Relaxed structures from a DFT study of B on Si's site next to P on Si's site in Si2N2O (Cmc21)

They can include metastable forms, forms that only their symmetry keeps from distorting, and reference structures, such as a clean host or a free molecule. Many lattices were held, and may come from another functional. Learned potentials proposed many of the starting structures, and made any amorphous part.

A supercell with the defect (1 B, 64 N, 32 O, 1 P and 62 Si atoms), relaxed in r2SCAN:
160
Lattice="4.4423 8.2515 -9.7118 -4.4423 -8.2515 -9.7118 -13.327 -2.7505 0" pbc="T T T"
N -1.967 -0.655 -18.666
Si -11.756 -3.581 -16.995
Si -10.449 -0.828 -16.995
Si -7.293 -0.815 -16.993
Si -1.585 -0.802 -16.998
O -13.335 -3.878 -16.759
O -8.87 -1.127 -16.754
N -6.907 0.699 -16.255
N -1.963 0.714 -16.266
N -11.361 -2.079 -16.235
N -6.387 -2.067 -16.23
N -2.498 -2.058 -16.245
Si -10.461 -4.676 -14.563
Si -11.753 -1.925 -14.567
Si -6.02 -1.931 -14.552
Si -2.868 -1.92 -14.572
Si -10.456 0.827 -14.573
Si -7.302 0.833 -14.58
Si -1.585 0.843 -14.591
Si -7.311 -4.674 -14.544
O -8.89 -4.353 -14.327
O -4.444 -1.62 -14.319
O -8.879 1.147 -14.349
O -0.003 1.141 -14.343
N -10.834 -6.173 -13.782
N -11.376 -3.433 -13.794
N -6.408 -3.431 -13.779
N -2.472 -3.423 -13.817
N -10.834 -0.68 -13.812
N -6.936 -0.673 -13.818
N -1.959 -0.664 -13.821
N -6.387 2.073 -13.816
N -2.495 2.078 -13.812
Si -10.443 -6.318 -12.112
Si -7.278 -6.281 -12.052
Si -11.774 -3.565 -12.129
Si -6.006 -3.58 -12.104
Si -2.852 -3.567 -12.147
Si -10.454 -0.825 -12.142
Si -7.308 -0.829 -12.145
Si -1.589 -0.813 -12.146
Si -6.018 1.919 -12.142
Si -2.871 1.932 -12.141
Si -1.572 4.676 -12.143
Si 1.577 4.673 -12.138
O -8.869 -6.563 -11.857
O -13.342 -3.888 -11.903
O -4.42 -3.874 -11.916
O -8.884 -1.15 -11.907
O -4.443 1.604 -11.9
O 0.002 4.352 -11.902
N -15.272 -7.573 -11.392
N -11.364 -7.573 -11.387
N -11.386 -2.064 -11.384
N -6.382 -2.061 -11.394
N -2.492 -2.061 -11.381
N -10.83 0.678 -11.381
N -6.941 0.678 -11.386
N -1.953 0.69 -11.379
N -6.391 3.425 -11.386
N -2.494 3.437 -11.381
N 1.951 6.179 -11.381
N -10.89 -4.823 -11.306
N -6.799 -4.836 -11.226
Si -16.168 -10.192 -9.717
Si -14.915 -7.43 -9.716
Si -11.774 -7.419 -9.73
Si -5.992 -7.411 -9.717
B -6.768 -4.771 -9.742
P -10.461 -4.657 -9.694
Si -6.037 -1.983 -9.719
Si -11.767 -1.925 -9.72
Si -2.886 -1.925 -9.709
Si -10.455 0.819 -9.709
Si -7.307 0.796 -9.711
Si -1.587 0.826 -9.704
Si -6.015 3.558 -9.712
Si -2.868 3.581 -9.708
Si -1.571 6.333 -9.711
Si 1.579 6.333 -9.711
O -13.34 -7.105 -9.483
O -4.41 -7.139 -9.484
O -4.462 -1.626 -9.466
O -8.88 1.124 -9.461
O -0.008 1.141 -9.461
O -4.444 3.885 -9.47
O 0.003 6.64 -9.467
O -9.04 -4.339 -9.436
N -15.262 -8.941 -8.957
N -11.359 -8.905 -8.955
N -10.895 -6.118 -8.985
N -6.808 -6.07 -9.008
N -11.458 -3.49 -8.997
N -6.353 -3.543 -9.019
N -2.502 -3.436 -8.958
N -10.835 -0.698 -8.957
N -6.95 -0.723 -8.96
N -6.388 2.047 -8.956
N -6.922 4.805 -8.952
N 1.959 4.823 -8.956
N -1.97 -0.676 -8.944
N -2.49 2.078 -8.943
N -1.961 4.832 -8.947
Si -7.287 -6.27 -7.364
Si -10.439 -6.305 -7.313
Si -11.774 -3.592 -7.285
Si -6.022 -3.606 -7.324
Si -2.878 -3.583 -7.285
Si -10.461 -0.829 -7.283
Si -7.315 -0.84 -7.286
Si -1.594 -0.821 -7.27
Si -6.019 1.917 -7.282
Si -2.868 1.933 -7.27
Si -1.575 4.678 -7.275
Si 1.577 4.682 -7.286
O -8.864 -6.638 -7.18
O -13.344 -3.9 -7.032
O -4.447 -3.913 -7.037
O -8.89 -1.143 -7.024
O -4.443 1.617 -7.033
O 0.002 4.357 -7.049
N -6.388 -2.089 -6.557
N -15.276 -7.574 -6.531
N -10.83 -4.816 -6.537
N -6.944 -4.811 -6.53
N -11.394 -2.077 -6.546
N -2.503 -2.075 -6.526
N -10.833 0.682 -6.533
N -6.927 0.669 -6.524
N -1.962 0.687 -6.504
N -6.408 3.419 -6.519
N -2.488 3.434 -6.507
Si -10.458 -4.671 -4.86
Si -7.311 -4.671 -4.864
Si -11.761 -1.925 -4.865
Si -6.014 -1.936 -4.88
Si -2.868 -1.925 -4.854
Si -10.45 0.828 -4.863
Si -7.3 0.825 -4.85
Si -1.588 0.843 -4.825
O -8.887 -4.35 -4.62
O -4.444 -1.61 -4.623
O -8.875 1.143 -4.616
O -0.004 1.151 -4.612
N -11.385 -3.432 -4.109
N -6.392 -3.43 -4.103
N -2.487 -3.431 -4.097
N -10.828 -0.684 -4.113
N -6.925 -0.687 -4.11
N -1.954 -0.679 -4.095
N -2.486 2.093 -4.04
Si -11.75 -3.581 -2.433
Si -10.451 -0.827 -2.439
Si -7.298 -0.83 -2.439
Si -1.574 -0.828 -2.425
O -13.324 -3.898 -2.189
O -8.874 -1.137 -2.196
N -11.356 -2.078 -1.679
N -6.385 -2.068 -1.671
N -1.944 0.669 -1.664
